Relaxed structures: Al0.9375Ga0.0625N/Al0.75Ga0.25N on GaN(0001)

Each layer is strained to the substrate's lattice, and an alloy is one quasirandom cell.

A superlattice of the two layers (Al41Ga7N48), relaxed in r2SCAN:
96
Lattice="6.364 0 0 -3.182 5.5114 0 0 0 29.678" pbc="T T T"
N -0.001 1.833 0.624
N 3.182 1.837 0.621
N -1.595 4.594 0.63
N 1.594 4.594 0.687
Al 1.59 0.919 1.183
Al 4.773 0.926 1.195
Al -0.006 3.668 1.188
Al 3.187 3.67 1.198
N 1.589 0.92 3.085
N 4.774 0.924 3.092
N -0.004 3.669 3.088
N 3.185 3.671 3.098
Al 0 1.837 3.649
Al 3.181 1.833 3.644
Al -1.588 4.595 3.641
Al 1.587 4.594 3.634
N 3.181 1.795 5.541
N -1.555 4.614 5.539
N 1.555 4.613 5.535
N 0.001 1.837 5.557
Al 1.59 0.918 6.115
Al 4.774 0.918 6.112
Al 0 3.673 6.112
Ga 3.182 3.675 6.115
N 1.591 0.918 8.019
N 4.773 0.917 8.017
N 0.001 3.674 8.017
N 3.182 3.674 8.076
Al 0 1.837 8.573
Al 3.183 1.83 8.582
Al -1.585 4.595 8.585
Al 1.585 4.596 8.585
N 0 1.837 10.476
N 3.183 1.833 10.479
N -1.587 4.594 10.484
N 1.588 4.594 10.484
Al 1.592 0.92 11.032
Al 4.773 0.919 11.035
Al 0 3.673 11.039
Al 3.182 3.672 11.027
N 1.593 0.921 12.929
N 4.772 0.92 12.933
N 0.001 3.673 12.94
N 3.182 3.671 12.929
Al 0.002 1.833 13.485
Al 3.181 1.836 13.489
Al -1.594 4.596 13.48
Al 1.595 4.594 13.484
N 0.003 1.794 15.382
N 3.18 1.835 15.399
N -1.627 4.616 15.376
N 1.627 4.613 15.384
Al 1.592 0.917 15.963
Al 4.773 0.921 15.954
Ga -0.003 3.675 15.955
Al 3.186 3.673 15.95
N 1.591 0.915 17.879
N 4.774 0.956 17.86
N -0.035 3.657 17.911
N 3.219 3.657 17.852
Al 0.001 1.833 18.44
Al 3.182 1.84 18.428
Al -1.596 4.593 18.451
Ga 1.598 4.592 18.454
N 0 1.876 20.342
N 3.182 1.88 20.331
N -1.594 4.553 20.363
N 1.593 4.554 20.421
Ga 1.593 0.921 20.945
Ga 4.77 0.928 20.956
Al -0.006 3.673 20.953
Al 3.187 3.671 20.956
N 1.593 0.921 22.912
N 4.77 0.924 22.922
N -0.004 3.672 22.868
N 3.185 3.669 22.864
Al 0.001 1.839 23.443
Al -1.594 4.59 23.431
Al 1.593 4.588 23.428
Al 3.18 1.842 23.453
N 0.003 1.798 25.338
N -1.627 4.613 25.331
N 1.626 4.61 25.334
N 3.179 1.839 25.357
Al 1.591 0.918 25.914
Al 4.772 0.921 25.903
Ga -0.003 3.675 25.914
Al 3.184 3.673 25.91
N 1.591 0.917 27.829
N 4.773 0.959 27.808
N 3.219 3.655 27.812
N -0.035 3.655 27.871
Al 0 1.829 28.398
Al 3.182 1.837 28.389
Al -1.597 4.597 28.403
Ga 1.598 4.597 28.406
